Relaxed structures: Im-3m Mo(110) on P-3m1 CaMg2Sb2(0001)

11 cells of Mo(110) on 4 of CaMg2Sb2(0001), with [1-15] along [1-100]; the film is strained by +1.8% and −4.5% in the plane and +0.8% along its normal. The learned potential PET-MAD placed the film on the substrate, for up to three pairs of terminations. DFT then relaxed up to 6 Å on each side of the interface, with the rest of the substrate held and the rest of the film rigid, and the same atoms of each slab alone.

The interface (Ca12Mg24Mo66Sb24), relaxed in r2SCAN+rVV10:
126
Lattice="0 8.0572 0 -9.3036 0 0 0 0 48" pbc="T T F"
Mg -6.981 1.347 7.341
Mg -2.329 1.347 7.341
Mg -4.655 5.376 7.341
Mg -0.003 5.376 7.341
Sb -4.653 2.689 7.935
Sb -0.001 2.689 7.935
Sb -6.979 6.717 7.935
Sb -2.327 6.717 7.935
Ca -9.3 0.002 9.892
Ca -4.648 0.002 9.892
Ca -6.974 4.031 9.892
Ca -2.322 4.031 9.892
Sb -6.978 1.343 11.719
Sb -2.326 1.343 11.719
Sb -4.652 5.371 11.719
Sb 0 5.371 11.719
Mg -4.652 2.686 12.646
Mg 0 2.686 12.646
Mg -6.978 6.714 12.646
Mg -2.326 6.714 12.646
Mg -6.978 1.343 14.624
Mg -2.326 1.343 14.624
Mg -4.652 5.371 14.624
Mg 0 5.371 14.624
Sb -4.652 2.686 15.552
Sb 0 2.686 15.552
Sb -6.978 6.714 15.552
Sb -2.326 6.714 15.552
Ca -4.652 0 17.404
Ca 0 0 17.404
Ca -6.978 4.029 17.404
Ca -2.326 4.029 17.404
Sb -6.978 1.343 19.257
Sb -2.326 1.343 19.257
Sb -4.652 5.371 19.257
Sb 0 5.371 19.257
Mg -4.652 2.686 20.184
Mg 0 2.686 20.184
Mg -6.978 6.714 20.184
Mg -2.326 6.714 20.184
Mg -6.978 1.343 22.162
Mg -2.326 1.343 22.162
Mg -4.652 5.371 22.162
Mg 0 5.371 22.162
Sb -9.277 2.657 23.089
Sb -4.64 2.705 23.093
Sb -6.991 6.738 23.109
Sb -2.356 6.694 23.081
Ca -2.199 3.962 24.798
Ca -0.183 7.981 24.86
Ca -4.61 0.114 24.975
Ca -6.976 4.088 24.977
Sb -5.18 5.782 26.909
Sb -6.405 1.695 27.037
Sb -0.048 5.18 26.973
Sb -2.287 1.137 27.162
Mg -9.049 2.388 27.29
Mg -2.529 6.317 27.316
Mg -7.483 7.257 27.337
Mg -4.106 3.333 27.364
Mo -5.089 0.089 29.612
Mo -7.602 0.891 29.592
Mo -5.905 3.015 29.634
Mo -1.686 4.515 29.573
Mo -4.175 5.26 29.587
Mo -9.285 6.685 29.578
Mo -0.811 1.566 29.704
Mo -3.329 2.283 29.721
Mo -8.431 3.851 29.679
Mo -6.7 5.947 29.666
Mo -2.498 7.531 29.732
Mo -5.476 1.584 31.813
Mo -8.008 2.321 31.844
Mo -1.235 3.062 31.846
Mo -3.781 3.794 31.849
Mo -8.848 5.258 31.817
Mo -2.089 5.964 31.823
Mo -4.618 6.721 31.821
Mo -7.169 7.444 31.815
Mo -0.386 0.13 31.858
Mo -2.947 0.851 31.89
Mo -6.309 4.521 31.853
Mo -5.058 0.121 34.081
Mo -7.58 0.86 34.082
Mo -0.814 1.59 34.088
Mo -3.364 2.324 34.084
Mo -5.898 3.056 34.082
Mo -8.43 3.787 34.089
Mo -1.666 4.516 34.079
Mo -4.195 5.255 34.083
Mo -6.738 5.986 34.077
Mo -9.278 6.718 34.081
Mo -2.511 7.438 34.096
Mo -0.397 0.124 36.34
Mo -2.934 0.856 36.34
Mo -5.471 1.589 36.34
Mo -8.009 2.321 36.34
Mo -1.242 3.054 36.34
Mo -3.78 3.786 36.34
Mo -6.317 4.519 36.34
Mo -8.854 5.251 36.34
Mo -2.088 5.984 36.34
Mo -4.625 6.716 36.34
Mo -7.163 7.448 36.34
Mo -5.045 0.122 38.581
Mo -7.582 0.854 38.581
Mo -0.816 1.587 38.581
Mo -3.353 2.319 38.581
Mo -5.891 3.051 38.581
Mo -8.428 3.784 38.581
Mo -1.662 4.516 38.581
Mo -4.199 5.249 38.581
Mo -6.737 5.981 38.581
Mo -9.274 6.714 38.581
Mo -2.508 7.446 38.581
Mo -0.394 0.126 40.731
Mo -2.932 0.859 40.731
Mo -5.469 1.591 40.731
Mo -8.006 2.323 40.731
Mo -1.24 3.056 40.731
Mo -3.777 3.788 40.731
Mo -6.315 4.521 40.731
Mo -8.852 5.253 40.731
Mo -2.086 5.986 40.731
Mo -4.623 6.718 40.731
Mo -7.161 7.451 40.731

The strained slab of Im-3m Mo(110) alone (Mo66), relaxed in r2SCAN+rVV10:
66
Lattice="0 8.0572 0 -9.3036 0 0 0 0 25.6" pbc="T T F"
Mo -5.06 0.126 7.263
Mo -7.598 0.858 7.263
Mo -0.831 1.59 7.263
Mo -3.368 2.323 7.263
Mo -5.905 3.056 7.263
Mo -8.442 3.789 7.262
Mo -1.676 4.521 7.263
Mo -4.213 5.253 7.263
Mo -6.751 5.985 7.263
Mo -9.288 6.718 7.263
Mo -2.523 7.451 7.263
Mo -0.409 0.126 9.414
Mo -2.946 0.858 9.415
Mo -5.483 1.59 9.415
Mo -8.021 2.323 9.416
Mo -1.254 3.056 9.415
Mo -3.792 3.788 9.415
Mo -6.329 4.521 9.414
Mo -8.866 5.253 9.414
Mo -2.1 5.986 9.415
Mo -4.638 6.718 9.415
Mo -7.175 7.451 9.415
Mo -5.06 0.125 11.661
Mo -7.598 0.858 11.661
Mo -0.831 1.591 11.661
Mo -3.369 2.323 11.662
Mo -5.906 3.055 11.661
Mo -8.443 3.788 11.662
Mo -1.677 4.521 11.661
Mo -4.214 5.253 11.661
Mo -6.752 5.985 11.662
Mo -9.289 6.718 11.661
Mo -2.523 7.45 11.661
Mo -0.409 0.126 13.915
Mo -2.946 0.858 13.915
Mo -5.484 1.591 13.915
Mo -8.021 2.323 13.915
Mo -1.255 3.056 13.915
Mo -3.792 3.788 13.915
Mo -6.329 4.521 13.915
Mo -8.867 5.253 13.915
Mo -2.1 5.986 13.915
Mo -4.638 6.718 13.915
Mo -7.175 7.45 13.915
Mo -5.057 0.124 16.156
Mo -7.595 0.856 16.156
Mo -0.828 1.589 16.156
Mo -3.366 2.321 16.156
Mo -5.903 3.054 16.156
Mo -8.44 3.786 16.156
Mo -1.674 4.519 16.156
Mo -4.212 5.251 16.156
Mo -6.749 5.983 16.156
Mo -9.286 6.716 16.156
Mo -2.52 7.448 16.156
Mo -0.407 0.128 18.305
Mo -2.944 0.86 18.305
Mo -5.481 1.593 18.305
Mo -8.019 2.325 18.305
Mo -1.252 3.058 18.305
Mo -3.79 3.79 18.305
Mo -6.327 4.523 18.305
Mo -8.864 5.255 18.305
Mo -2.098 5.988 18.305
Mo -4.636 6.72 18.305
Mo -7.173 7.453 18.305
